Relaxed point defects in RbSiGe2P3 (Pmc21)

Each is one defect in a periodic cell, named by the atoms that it adds and removes. Nearby atoms may have rearranged, and its site needn't be the most stable one. Unless it was free, the lattice is the bulk crystal's, which may come from another functional.

One Ge vacancy (Ge15P24Rb8Si8, charge +2), loosely relaxed in r2SCAN:
55
Lattice="7.2439 9.5662 0 7.2439 -9.5662 0 7.2439 0 -10.6442" pbc="T T T"
Si 10.872 -1.43 -10.366
Si 14.524 -1.397 -10.427
Si 18.072 -1.395 -10.43
Si 14.485 8.138 -10.367
Rb 16.3 3.828 -9.701
Rb 16.301 -5.93 -9.546
Rb 12.706 -5.906 -9.391
P 7.248 0.581 -9.362
P 10.867 0.582 -9.365
P 14.427 0.639 -9.445
P 18.167 0.64 -9.445
Rb 12.65 3.663 -9.391
P 14.55 -3.007 -8.891
P 18.05 -3.003 -8.893
P 10.912 -3.049 -8.816
P 14.448 6.519 -8.817
Ge 16.297 0.362 -8.15
Ge 5.437 0.022 -7.947
Ge 9.059 -0.001 -7.947
Ge 12.672 0.021 -7.944
Ge 9.056 -2.448 -7.317
Ge 12.811 -2.411 -7.326
Ge 12.543 7.156 -7.329
P 12.667 -7.771 -6.404
P 9.057 1.799 -6.428
P 12.687 1.797 -6.405
P 16.298 1.68 -6.313
Rb 9.052 5.834 -5.59
Si 7.248 1.403 -5.102
Si 10.865 1.403 -5.101
Si 10.917 -8.213 -5.033
Si 14.435 1.353 -5.032
Rb 9.051 -3.699 -4.062
P 7.238 -0.614 -4.105
P 10.875 -0.614 -4.103
P 3.619 -0.658 -4.037
P 14.49 -0.66 -4.04
Rb 12.739 -3.682 -3.893
Rb 12.611 5.885 -3.895
P 7.255 3.042 -3.602
P 10.85 3.044 -3.602
P 10.857 -6.574 -3.537
P 14.496 2.993 -3.535
Ge 5.455 -0.018 -2.652
Ge 9.056 0.012 -2.721
Ge 12.658 -0.018 -2.651
Ge 9.052 9.497 -2.617
Ge 9.053 2.465 -2.161
Ge 9.056 -7.167 -2.084
Ge 5.467 2.461 -2.106
Ge 12.639 2.462 -2.109
P 5.444 -1.786 -1.054
P 12.666 -1.786 -1.052
P 9.054 -1.749 -1.134
P 9.057 7.705 -1.048

One Ge vacancy (Ge15P24Rb8Si8, charge -2), relaxed in r2SCAN:
55
Lattice="7.2439 9.5662 0 7.2439 -9.5662 0 7.2439 0 -10.6442" pbc="T T T"
Si 10.853 -1.429 -10.419
Si 14.502 8.137 -10.418
Si 14.486 -1.525 -10.315
Si 18.113 -1.528 -10.312
Rb 16.299 -5.926 -9.52
Rb 12.611 -6.001 -9.395
Rb 16.297 3.536 -9.403
Rb 12.743 3.568 -9.394
P 7.234 0.545 -9.344
P 10.878 0.545 -9.343
P 14.535 0.475 -9.275
P 18.063 0.474 -9.274
P 14.411 -3.197 -8.912
P 10.82 -3.073 -8.908
P 10.944 6.371 -8.903
P 14.535 6.495 -8.904
Ge 9.055 -0.055 -7.952
Ge 12.693 -0.114 -7.934
Ge 12.664 9.453 -7.934
Ge 16.299 -0.235 -7.726
Ge 12.657 -2.621 -7.457
Ge 9.058 -2.527 -7.427
Ge 12.7 6.947 -7.448
P 12.694 -7.839 -6.423
P 12.661 1.726 -6.423
P 9.056 1.758 -6.424
P 16.299 1.869 -6.43
Rb 9.05 6.256 -6.061
Si 10.848 -8.068 -5.106
Si 7.25 1.42 -5.078
Si 10.861 1.418 -5.078
Si 14.507 1.497 -5.106
Rb 9.05 -3.583 -4.106
P 3.614 -0.502 -4.06
P 14.499 -0.502 -4.058
P 7.249 -0.546 -3.99
P 10.852 -0.548 -3.989
Rb 12.856 -3.566 -3.948
Rb 12.491 6.001 -3.949
P 10.89 -6.437 -3.59
P 7.272 3.094 -3.611
P 10.844 3.092 -3.611
P 14.463 3.128 -3.59
Ge 9.058 -9.492 -2.645
Ge 5.421 0.086 -2.613
Ge 12.685 0.082 -2.616
Ge 9.05 0.046 -2.545
Ge 9.055 -6.995 -2.148
Ge 5.458 2.577 -2.124
Ge 9.059 2.572 -2.119
Ge 12.656 2.572 -2.121
P 5.439 -1.723 -1.08
P 12.671 -1.724 -1.079
P 9.055 7.818 -1.137
P 9.056 -1.802 -1.043

One Ge vacancy (Ge15P24Rb8Si8, charge +1, atomic moments summing to 0.5 μB), relaxed in r2SCAN:
55
Lattice="7.2439 9.5662 0 7.2439 -9.5662 0 7.2439 0 -10.6442" pbc="T T T"
Si 10.859 -1.472 -10.391
Si 14.506 -1.489 -10.426
Si 18.087 -1.245 -10.401
Si 14.485 8.163 -10.393
Rb 12.614 -5.881 -9.601
Rb 16.334 -5.903 -9.512
P 18.217 0.824 -9.503
P 10.938 0.521 -9.358
P 7.333 0.637 -9.437
Rb 12.645 3.592 -9.38
Rb 16.195 3.677 -9.392
P 14.585 0.428 -9.293
P 14.336 -3.178 -8.989
P 10.787 -3.081 -8.832
P 14.31 6.59 -8.822
P 17.607 -2.345 -8.464
Ge 16.571 -0.1 -8.113
Ge 12.745 -9.385 -8.03
Ge 9.081 -0.027 -7.977
Ge 12.719 -0.133 -7.918
Ge 12.669 -2.587 -7.378
Ge 8.957 -2.479 -7.357
Ge 12.577 7.368 -7.267
P 12.706 -7.673 -6.412
P 16.359 1.519 -6.428
P 12.722 1.678 -6.421
P 9.086 1.765 -6.441
Rb 8.943 5.875 -5.535
Si 10.932 -8.202 -5.078
Si 14.517 1.271 -5.097
Si 7.268 1.438 -5.102
Si 10.886 1.379 -5.105
Rb 9.056 -3.666 -4.076
P 7.253 -0.574 -4.079
P 10.861 -0.616 -4.07
P 14.503 -0.692 -4.016
P 3.653 -0.63 -4.037
Rb 12.718 -3.677 -3.889
Rb 12.616 5.898 -3.943
P 14.554 2.964 -3.652
P 10.876 -6.565 -3.573
P 10.875 3.042 -3.632
P 7.29 3.068 -3.586
Ge 9.057 0.045 -2.671
Ge 1.83 -0.047 -2.623
Ge 5.462 0.015 -2.638
Ge 12.665 -0.025 -2.647
Ge 12.716 2.48 -2.198
Ge 9.068 -7.128 -2.115
Ge 5.469 2.506 -2.112
Ge 9.095 2.528 -2.118
P 5.441 -1.792 -1.085
P 9.094 -1.743 -1.103
P 9.045 7.715 -1.077
P 12.643 -1.784 -1.027

One Ge vacancy (Ge15P24Rb8Si8, charge -1, atomic moments summing to 0.5 μB), relaxed in r2SCAN:
55
Lattice="7.2439 9.5662 0 7.2439 -9.5662 0 7.2439 0 -10.6442" pbc="T T T"
Si 14.498 -1.454 -10.358
Si 18.1 -1.454 -10.358
Si 10.857 -1.437 -10.409
Si 14.498 8.128 -10.409
Rb 16.299 -5.96 -9.509
Rb 12.619 -6.03 -9.402
Rb 12.734 3.538 -9.402
Rb 16.297 3.556 -9.412
P 7.236 0.535 -9.342
P 10.874 0.536 -9.341
P 14.545 0.506 -9.27
P 18.052 0.505 -9.269
P 14.412 -3.18 -8.977
P 18.186 -3.178 -8.975
P 10.852 -3.087 -8.893
P 14.501 6.481 -8.89
Ge 9.055 -0.064 -7.944
Ge 12.698 -0.091 -7.94
Ge 12.656 9.475 -7.94
Ge 16.298 -0.203 -7.71
Ge 12.71 -2.577 -7.421
Ge 9.057 -2.538 -7.404
Ge 12.643 6.99 -7.416
P 12.684 -7.839 -6.418
P 12.671 1.727 -6.419
P 9.055 1.753 -6.429
P 16.299 1.878 -6.424
Rb 9.053 6.284 -5.943
Si 10.843 -8.077 -5.094
Si 7.248 1.417 -5.084
Si 10.863 1.418 -5.085
Si 14.512 1.489 -5.094
Rb 9.053 -3.609 -4.096
P 3.611 -0.518 -4.058
P 14.499 -0.519 -4.059
P 7.252 -0.56 -4.019
P 10.859 -0.56 -4.02
Rb 12.836 -3.589 -3.923
Rb 12.515 5.979 -3.924
P 10.884 -6.455 -3.573
P 7.27 3.089 -3.616
P 10.841 3.09 -3.617
P 14.47 3.111 -3.572
Ge 9.054 -9.516 -2.635
Ge 5.432 0.074 -2.634
Ge 9.056 0.06 -2.593
Ge 12.678 0.072 -2.633
Ge 9.057 -7.022 -2.129
Ge 5.463 2.558 -2.126
Ge 9.057 2.571 -2.125
Ge 12.647 2.554 -2.127
P 9.055 -1.766 -1.075
P 5.441 -1.72 -1.08
P 12.67 -1.722 -1.079
P 9.055 7.787 -1.122

One Si vacancy (Ge16P24Rb8Si7, charge -2), relaxed in r2SCAN:
55
Lattice="7.2439 9.5662 0 7.2439 -9.5662 0 7.2439 0 -10.6442" pbc="T T T"
Si 10.882 -1.456 -10.53
Si 18.096 -1.453 -10.543
Si 14.489 8.144 -10.428
P 14.48 0.746 -9.529
Rb 12.638 -5.963 -9.444
Rb 16.311 -5.96 -9.446
P 10.826 0.543 -9.437
P 18.148 0.543 -9.442
Rb 12.666 3.651 -9.418
Rb 16.29 3.653 -9.42
P 7.243 0.547 -9.343
P 10.844 -3.042 -8.919
P 18.118 -3.046 -8.94
P 14.482 6.518 -8.891
P 14.47 -3.25 -8.646
Ge 12.768 0.103 -8.164
Ge 16.202 0.106 -8.179
Ge 9.073 -0.061 -7.955
Ge 12.655 9.503 -7.958
Ge 16.28 -2.347 -7.59
Ge 12.675 -2.349 -7.55
Ge 9.059 -2.538 -7.407
Ge 12.654 7.024 -7.416
P 12.663 1.766 -6.465
P 16.328 1.754 -6.465
P 12.691 -7.832 -6.408
P 9.048 1.738 -6.408
Si 14.495 1.419 -5.17
Si 10.866 -8.174 -5.1
Si 10.88 1.403 -5.105
Si 7.248 1.387 -5.046
Rb 12.662 -3.621 -4.19
Rb 9.081 5.948 -4.231
P 10.868 -0.57 -4.059
P 14.496 -0.57 -4.103
Rb 9.053 -3.587 -3.959
P 3.638 -0.579 -4.045
P 7.248 -0.569 -3.958
Rb 5.453 -3.588 -3.947
P 10.874 -6.523 -3.594
P 14.494 3.046 -3.638
P 10.87 3.051 -3.596
P 7.252 3.043 -3.549
Ge 9.055 -9.557 -2.67
Ge 12.69 0.017 -2.677
Ge 5.42 -0.046 -2.515
Ge 9.086 -0.045 -2.53
Ge 9.045 -7.065 -2.15
Ge 5.42 2.483 -2.094
Ge 9.085 2.479 -2.096
Ge 12.699 2.507 -2.148
P 9.052 -1.813 -1.053
P 12.719 -1.783 -1.134
P 9.019 7.773 -1.129
P 5.446 -1.819 -1.034

One Si vacancy (Ge16P24Rb8Si7, charge -4), relaxed in r2SCAN:
55
Lattice="7.2439 9.5662 0 7.2439 -9.5662 0 7.2439 0 -10.6442" pbc="T T T"
Si 10.905 -1.456 -10.524
Si 18.072 -1.458 -10.527
Si 14.49 8.188 -10.447
Rb 12.659 -5.929 -9.417
Rb 16.313 -5.928 -9.417
P 10.851 0.534 -9.427
P 18.126 0.532 -9.428
P 14.488 0.741 -9.441
Rb 12.666 3.596 -9.392
Rb 16.308 3.595 -9.394
P 7.246 0.574 -9.341
P 10.865 -3.056 -8.936
P 18.11 -3.053 -8.934
P 14.491 6.53 -8.947
P 14.488 -3.283 -8.77
Ge 12.788 -0.064 -8.124
Ge 16.188 -0.063 -8.126
Ge 9.088 -0.062 -7.981
Ge 12.646 9.506 -7.981
Ge 9.07 -2.548 -7.462
Ge 12.666 7.019 -7.464
Ge 12.703 -2.559 -7.436
Ge 16.271 -2.556 -7.434
P 12.657 1.758 -6.492
P 16.321 1.757 -6.491
P 12.68 -7.831 -6.419
P 9.056 1.735 -6.42
Si 14.489 1.462 -5.197
Si 10.836 -8.131 -5.114
Si 7.246 1.393 -5.07
Si 10.9 1.437 -5.114
Rb 12.679 -3.587 -4.096
P 3.615 -0.53 -4.063
P 10.875 -0.529 -4.066
P 14.489 -0.518 -4.101
Rb 9.053 5.979 -4.1
Rb 9.065 -3.559 -4.042
P 7.245 -0.551 -3.964
Rb 12.669 6.008 -4.034
P 10.882 -6.491 -3.596
P 7.247 3.051 -3.571
P 10.854 3.075 -3.592
P 14.492 3.078 -3.644
Ge 9.044 -9.51 -2.669
Ge 12.689 0.057 -2.67
Ge 5.397 -0.036 -2.535
Ge 9.094 -0.04 -2.537
Ge 9.049 -7.017 -2.146
Ge 5.431 2.498 -2.101
Ge 9.061 2.495 -2.099
Ge 12.692 2.549 -2.146
P 5.428 -1.819 -1.085
P 9.064 -1.825 -1.09
P 12.717 -1.734 -1.124
P 9.019 7.829 -1.124

One Si vacancy (Ge16P24Rb8Si7, charge -1, atomic moments summing to 0.5 μB), relaxed in r2SCAN:
55
Lattice="7.2439 9.5662 0 7.2439 -9.5662 0 7.2439 0 -10.6442" pbc="T T T"
Si 10.906 -1.437 -10.489
Si 18.071 -1.435 -10.493
Si 14.489 8.13 -10.432
P 14.487 0.768 -9.503
Rb 12.654 -5.961 -9.435
Rb 16.307 -5.961 -9.437
P 7.243 0.544 -9.364
P 10.842 0.564 -9.434
P 18.135 0.564 -9.434
Rb 12.661 3.667 -9.417
Rb 16.305 3.67 -9.42
P 10.874 -3.039 -8.909
P 18.096 -3.04 -8.916
P 14.485 6.513 -8.894
P 14.481 -3.274 -8.515
Ge 12.775 0.135 -8.144
Ge 16.201 0.141 -8.145
Ge 9.073 -0.062 -7.972
Ge 12.66 9.504 -7.97
Ge 16.292 -2.298 -7.555
Ge 12.672 -2.301 -7.535
Ge 9.064 -2.533 -7.418
Ge 12.66 7.032 -7.42
P 12.686 -7.831 -6.423
P 9.052 1.736 -6.424
P 12.662 1.778 -6.441
P 16.322 1.778 -6.437
Si 10.87 -8.172 -5.098
Si 7.247 1.387 -5.074
Si 10.87 1.398 -5.101
Si 14.491 1.42 -5.144
Rb 12.669 -3.637 -4.21
Rb 9.072 5.928 -4.24
P 10.865 -0.587 -4.056
P 14.492 -0.577 -4.089
Rb 9.049 -3.633 -4.045
P 3.635 -0.589 -4.05
P 7.247 -0.587 -4.011
Rb 12.692 5.935 -4.032
P 10.876 -6.536 -3.58
P 7.248 3.035 -3.566
P 10.864 3.032 -3.581
P 14.491 3.035 -3.606
Ge 9.058 -9.56 -2.664
Ge 12.681 0.012 -2.667
Ge 5.436 -0.032 -2.568
Ge 9.063 -0.033 -2.576
Ge 9.05 -7.074 -2.127
Ge 5.434 2.479 -2.095
Ge 9.063 2.477 -2.097
Ge 12.689 2.495 -2.125
P 5.441 -1.845 -1.108
P 9.054 -1.847 -1.118
P 12.686 -1.793 -1.13
P 9.049 7.766 -1.129

One Si vacancy (Ge16P24Rb8Si7, charge -3, atomic moments summing to 0.5 μB), relaxed in r2SCAN:
55
Lattice="7.2439 9.5662 0 7.2439 -9.5662 0 7.2439 0 -10.6442" pbc="T T T"
Si 10.888 -1.457 -10.533
Si 18.087 -1.457 -10.538
Si 14.489 8.164 -10.437
P 14.488 0.796 -9.481
Rb 12.639 -5.943 -9.44
Rb 16.32 -5.941 -9.44
P 10.837 0.538 -9.438
P 18.138 0.537 -9.441
Rb 12.66 3.639 -9.4
Rb 16.303 3.64 -9.4
P 7.244 0.562 -9.345
P 10.857 -3.035 -8.923
P 18.112 -3.038 -8.931
P 14.488 6.525 -8.914
P 14.48 -3.261 -8.677
Ge 12.784 0.023 -8.169
Ge 16.193 0.022 -8.173
Ge 9.08 -0.06 -7.969
Ge 12.651 9.506 -7.971
Ge 12.672 -2.416 -7.473
Ge 16.296 -2.419 -7.485
Ge 9.064 -2.54 -7.429
Ge 12.662 7.024 -7.435
P 12.654 1.747 -6.487
P 16.33 1.742 -6.485
P 12.687 -7.83 -6.414
P 9.05 1.738 -6.415
Si 14.492 1.431 -5.195
Si 10.853 -8.158 -5.108
Si 7.247 1.388 -5.058
Si 10.887 1.413 -5.111
Rb 9.072 5.957 -4.168
Rb 12.667 -3.608 -4.146
P 3.635 -0.559 -4.054
P 10.863 -0.555 -4.059
P 14.492 -0.55 -4.108
Rb 5.443 -3.577 -3.977
Rb 9.057 -3.578 -3.992
P 7.246 -0.563 -3.964
P 14.494 3.055 -3.653
P 10.874 -6.513 -3.596
P 7.248 3.037 -3.551
P 10.865 3.056 -3.596
Ge 9.051 -9.543 -2.676
Ge 12.689 0.028 -2.678
Ge 5.412 -0.047 -2.523
Ge 9.084 -0.049 -2.529
Ge 9.04 -7.051 -2.153
Ge 12.702 2.519 -2.155
Ge 5.417 2.484 -2.093
Ge 9.079 2.481 -2.093
P 5.432 -1.822 -1.057
P 9.061 -1.826 -1.068
P 12.72 -1.765 -1.13
P 9.014 7.795 -1.13

One P vacancy (Ge16P23Rb8Si8, charge +1), relaxed in r2SCAN:
55
Lattice="7.2439 9.5662 0 7.2439 -9.5662 0 7.2439 0 -10.6442" pbc="T T T"
Si 10.885 -1.411 -10.452
Si 18.058 -1.438 -10.372
Si 14.313 -1.255 -10.392
Si 14.474 8.094 -10.368
Rb 12.767 -6.026 -9.452
P 14.542 0.803 -9.468
Rb 12.693 3.748 -9.519
Rb 16.408 3.72 -9.479
Rb 16.329 -5.973 -9.384
P 10.883 0.574 -9.39
P 18.127 0.57 -9.373
P 7.273 0.52 -9.335
P 11.138 -3.064 -8.959
P 17.989 -3.027 -8.793
P 14.569 6.494 -8.805
Ge 13.44 -2.299 -8.286
Ge 12.777 0.108 -8.056
Ge 16.268 0.064 -8.003
Ge 9.111 -0.077 -7.944
Ge 12.677 9.513 -7.947
Ge 9.259 -2.532 -7.349
Ge 12.689 7.06 -7.324
Ge 16.306 -2.347 -7.191
P 12.65 -7.814 -6.43
P 9.055 1.723 -6.42
P 12.639 1.743 -6.384
P 16.235 1.815 -6.431
Si 10.808 -8.14 -5.122
Rb 12.571 -3.708 -5.119
Si 10.829 1.343 -5.058
Si 7.226 1.393 -5.109
Si 14.453 1.392 -5.066
P 3.55 -0.585 -4.123
P 7.211 -0.604 -4.085
Rb 12.613 5.872 -4.057
P 10.825 -0.649 -3.994
P 14.443 -0.618 -4.032
Rb 9.014 -3.653 -3.87
Rb 8.96 5.885 -3.849
P 10.826 -6.499 -3.619
P 7.204 3.045 -3.623
P 10.829 2.98 -3.55
P 14.434 3.009 -3.538
Ge 5.374 0.052 -2.746
Ge 8.984 -0.02 -2.602
Ge 12.64 -0.041 -2.594
Ge 16.272 0.004 -2.645
Ge 5.389 2.511 -2.164
Ge 9.04 -7.075 -2.112
Ge 12.631 2.441 -2.07
Ge 8.982 2.482 -2.107
P 5.402 -1.692 -1.185
P 9.042 7.779 -1.069
P 12.636 -1.857 -1.048
P 8.932 -1.79 -0.976

One P vacancy (Ge16P23Rb8Si8, charge -3), loosely relaxed in r2SCAN:
55
Lattice="7.2439 9.5662 0 7.2439 -9.5662 0 7.2439 0 -10.6442" pbc="T T T"
Si 14.491 -1.375 -10.446
Si 18.112 -1.375 -10.443
Rb 12.654 -5.892 -9.462
Rb 12.704 3.671 -9.462
Rb 16.301 -5.923 -9.39
P 7.188 0.662 -9.369
P 10.927 0.657 -9.369
P 14.503 0.575 -9.317
P 18.098 0.575 -9.315
Rb 16.3 3.644 -9.293
P 10.834 -2.916 -9.17
P 14.53 6.652 -9.175
P 14.496 -3.027 -8.942
P 18.11 -3.031 -8.944
Ge 9.057 0.004 -8.059
Ge 16.3 -0.052 -7.902
Ge 5.455 -0.003 -7.928
Ge 12.663 -0.002 -7.925
Ge 9.059 -2.516 -7.632
Ge 12.585 -2.534 -7.568
Ge 12.779 7.031 -7.573
Ge 16.305 -2.538 -7.427
P 9.057 1.8 -6.485
P 12.651 -7.745 -6.415
P 12.712 1.822 -6.412
P 16.302 1.713 -6.338
Si 7.248 1.469 -5.153
Si 10.868 1.467 -5.156
Si 10.869 -8.256 -5.004
Si 14.493 1.309 -5.001
Rb 12.614 -3.626 -4.184
Rb 12.743 5.941 -4.191
Rb 9.057 -3.675 -4.148
P 3.693 -0.674 -4.101
P 14.426 -0.674 -4.095
P 7.304 -0.528 -4.115
P 10.809 -0.527 -4.112
Rb 9.057 6.06 -3.948
P 7.228 3.099 -3.622
P 10.885 3.094 -3.623
P 10.781 -6.653 -3.434
P 14.576 2.914 -3.432
Ge 5.446 -0.018 -2.751
Ge 12.669 -0.017 -2.75
Ge 9.056 0.112 -2.683
Ge 5.464 2.432 -2.116
Ge 12.65 2.432 -2.113
Ge 9.056 2.601 -2.148
Ge 9.057 8.916 -1.953
Ge 9.058 -7.442 -1.911
P 5.464 -1.722 -1.126
P 9.059 -1.685 -1.132
P 12.649 -1.72 -1.127
Si 3.512 -1.187 -0.029
Si 7.358 8.385 -0.031

One P vacancy (Ge16P23Rb8Si8, charge -2, atomic moments summing to 0.5 μB), loosely relaxed in r2SCAN:
55
Lattice="7.2439 9.5662 0 7.2439 -9.5662 0 7.2439 0 -10.6442" pbc="T T T"
Si 14.512 -1.388 -10.435
Si 18.091 -1.39 -10.433
Rb 12.648 -5.897 -9.442
Rb 16.301 -5.904 -9.362
P 7.188 0.675 -9.387
P 10.926 0.674 -9.387
Rb 12.71 3.668 -9.443
P 14.512 0.565 -9.317
P 18.092 0.564 -9.315
Rb 16.3 3.63 -9.298
P 10.82 -2.905 -9.232
P 14.539 6.661 -9.234
P 14.501 -3.04 -8.936
P 18.105 -3.043 -8.936
Ge 9.057 0.003 -8.077
Ge 12.661 -0.029 -7.951
Ge 16.301 -0.07 -7.893
Ge 5.456 -0.031 -7.95
Ge 9.057 -2.516 -7.683
Ge 12.559 -2.549 -7.607
Ge 12.803 7.015 -7.608
Ge 16.304 -2.551 -7.409
P 9.057 1.786 -6.495
P 12.627 -7.812 -6.392
P 12.732 1.754 -6.39
P 16.303 1.693 -6.323
Si 7.252 1.445 -5.154
Si 10.862 1.445 -5.153
Si 10.849 -8.275 -4.976
Si 14.513 1.292 -4.976
Rb 9.057 -3.676 -4.188
Rb 12.628 -3.63 -4.229
Rb 12.729 5.937 -4.232
P 7.303 -0.548 -4.12
P 10.814 -0.546 -4.117
P 3.632 -0.667 -3.961
P 14.488 -0.665 -3.959
Rb 9.058 6.032 -3.893
P 7.237 3.08 -3.63
P 10.877 3.083 -3.632
P 14.553 2.936 -3.451
P 10.805 -6.632 -3.449
Ge 5.483 -0.004 -2.727
Ge 12.637 -0.002 -2.726
Ge 9.057 0.087 -2.681
Ge 9.058 2.579 -2.153
Ge 5.479 2.448 -2.111
Ge 12.635 2.452 -2.112
Ge 9.056 -7.273 -1.914
Ge 1.814 -0.406 -1.919
P 5.502 -1.728 -1.139
P 9.058 -1.71 -1.134
P 12.613 -1.726 -1.138
Si 3.576 -1.16 -0.073
Si 7.296 8.407 -0.073

One interstitial Ge atom (Ge17P24Rb8Si8, charge +2), relaxed in r2SCAN:
57
Lattice="7.2439 9.5662 0 7.2439 -9.5662 0 7.2439 0 -10.6442" pbc="T T T"
Si 14.487 -1.32 -10.596
Si 10.884 -1.403 -10.383
Si 18.088 -1.403 -10.38
Si 14.489 8.182 -10.357
P 14.488 0.739 -9.626
P 10.817 0.65 -9.47
P 18.157 0.648 -9.464
Rb 12.643 3.774 -9.498
Rb 16.327 3.774 -9.505
Rb 12.682 -5.899 -9.444
Rb 16.284 -5.898 -9.447
P 7.244 0.628 -9.377
P 14.487 -2.947 -9.084
P 14.485 6.577 -8.817
P 10.909 -2.967 -8.727
P 18.063 -2.969 -8.725
Ge 12.707 0.239 -8.16
Ge 16.266 0.238 -8.156
Ge 12.674 -9.531 -7.978
Ge 9.06 0.039 -7.98
Ge 12.836 -2.134 -7.634
Ge 16.135 -2.136 -7.63
Ge 9.03 -2.385 -7.326
Ge 12.697 7.177 -7.323
P 12.681 1.85 -6.463
P 16.297 1.852 -6.461
P 12.675 -7.771 -6.418
P 9.058 1.797 -6.417
Ge 14.48 -2.656 -5.736
Si 14.489 1.439 -5.161
Si 10.854 -8.216 -5.141
Si 7.245 1.377 -5.098
Si 10.881 1.35 -5.142
Rb 9.036 -3.761 -4.156
P 3.603 -0.695 -4.174
P 10.887 -0.695 -4.171
P 14.488 -0.616 -4.18
P 7.246 -0.661 -4.125
Rb 12.711 5.809 -4.147
P 10.821 -6.666 -3.556
P 10.916 2.901 -3.558
Rb 12.494 -3.917 -3.499
P 7.248 2.939 -3.52
P 14.492 2.954 -3.55
Rb 9.25 5.654 -3.526
Ge 5.402 -0.076 -2.749
Ge 9.088 -0.073 -2.748
Ge 12.645 -0.115 -2.7
Ge 9.089 9.449 -2.703
Ge 9.039 -7.228 -2.09
Ge 5.406 2.341 -2.099
Ge 9.089 2.344 -2.099
Ge 12.699 2.343 -2.091
P 5.395 -1.816 -1.149
P 9.093 -1.815 -1.148
P 12.68 -1.817 -1.015
P 9.05 7.744 -1.02

One interstitial Ge atom (Ge17P24Rb8Si8, charge +4), relaxed in r2SCAN:
57
Lattice="7.2439 9.5662 0 7.2439 -9.5662 0 7.2439 0 -10.6442" pbc="T T T"
Si 14.458 -1.414 -10.485
Si 18.142 -1.413 -10.486
Si 10.88 -1.393 -10.37
Si 14.479 8.172 -10.369
Rb 12.716 -5.835 -9.643
P 14.341 0.688 -9.629
P 18.256 0.688 -9.628
Rb 12.641 3.732 -9.642
P 7.263 0.633 -9.403
P 10.854 0.633 -9.402
Rb 16.298 3.773 -9.436
Rb 16.299 -5.893 -9.278
P 14.408 -3.006 -8.887
P 18.193 -3.004 -8.886
P 10.886 -2.998 -8.828
P 14.47 6.567 -8.827
Ge 16.298 0.238 -8.502
Ge 12.684 -9.493 -8.019
Ge 9.059 -0.011 -7.983
Ge 12.675 0.073 -8.015
Ge 16.301 -2.132 -7.935
Ge 9.057 -2.453 -7.369
Ge 12.661 -2.358 -7.367
Ge 12.695 7.208 -7.366
P 12.71 -7.708 -6.454
P 12.648 1.86 -6.452
P 9.056 1.768 -6.421
P 16.3 1.16 -6.313
Ge 16.301 -1.106 -5.618
Si 10.996 -8.077 -5.06
Si 7.254 1.384 -5.117
Si 10.858 1.383 -5.118
Si 14.361 1.489 -5.058
Rb 12.696 -3.733 -4.209
Rb 12.659 5.833 -4.214
Rb 9.054 -3.634 -4.06
P 7.261 -0.657 -4.134
P 10.849 -0.658 -4.133
P 3.575 -0.499 -3.995
P 14.54 -0.498 -3.993
P 10.837 -6.485 -3.556
P 14.516 3.082 -3.554
Rb 9.054 5.697 -3.559
P 7.236 2.956 -3.546
P 10.876 2.954 -3.546
Ge 12.585 -0.151 -2.656
Ge 5.528 -0.149 -2.656
Ge 9.055 -0.052 -2.699
Ge 1.814 0.123 -2.48
Ge 5.403 2.336 -2.185
Ge 12.707 2.334 -2.183
Ge 9.056 2.37 -2.077
Ge 9.055 -6.968 -2.032
P 5.403 -1.893 -1.103
P 12.711 -1.893 -1.101
P 9.056 -1.809 -1.113
P 9.057 7.832 -1.032

One interstitial Ge atom (Ge17P24Rb8Si8, charge -2), loosely relaxed in r2SCAN:
57
Lattice="7.2439 9.5662 0 7.2439 -9.5662 0 7.2439 0 -10.6442" pbc="T T T"
Si 10.892 -1.472 -10.51
Si 14.493 -1.427 -10.493
Si 18.112 -1.429 -10.461
Si 14.49 8.12 -10.419
Rb 16.437 -5.968 -9.749
P 10.89 0.503 -9.462
Rb 12.788 -6.01 -9.419
P 7.261 0.537 -9.373
P 18.137 0.548 -9.405
P 14.483 0.554 -9.431
Rb 16.366 3.563 -9.36
Rb 12.708 3.588 -9.294
P 10.89 -3.123 -9.012
P 14.515 -3.111 -9.044
P 18.125 -3.085 -8.959
P 14.504 6.463 -8.933
Ge 9.105 -0.101 -8.027
Ge 12.683 -0.116 -8.044
Ge 16.299 -0.118 -8.017
Ge 5.433 -0.029 -7.945
Ge 12.713 -2.611 -7.553
Ge 16.28 -2.663 -7.475
Ge 9.115 -2.579 -7.496
Ge 12.685 7.031 -7.478
Ge 8.049 3.728 -6.653
P 12.549 -7.759 -6.463
P 12.664 1.665 -6.488
P 16.249 1.686 -6.466
P 9.07 1.641 -6.425
Si 10.794 -8.225 -5.159
Si 14.448 1.352 -5.182
Si 7.199 1.889 -5.155
Si 10.886 1.382 -5.144
Rb 12.647 -3.678 -4.228
P 7.186 -0.32 -4.175
Rb 12.622 5.959 -4.158
Rb 8.982 -3.587 -4.119
P 10.844 -0.58 -4.051
P 14.436 -0.603 -4.078
Rb 9.01 5.907 -4.053
P 3.569 -0.609 -4.045
P 14.409 3.033 -3.725
P 10.821 -6.559 -3.641
P 10.818 3.042 -3.645
P 7.116 3.133 -3.265
Ge 5.401 0.045 -2.687
Ge 12.656 0.041 -2.655
Ge 16.247 0.024 -2.676
Ge 8.999 0.081 -2.716
Ge 8.962 -7.041 -2.25
Ge 12.644 2.541 -2.185
Ge 5.225 2.447 -1.963
Ge 9.074 2.514 -2.046
P 5.465 -1.801 -1.202
P 9.054 -1.734 -1.181
P 12.688 -1.782 -1.133
P 9.031 7.79 -1.139
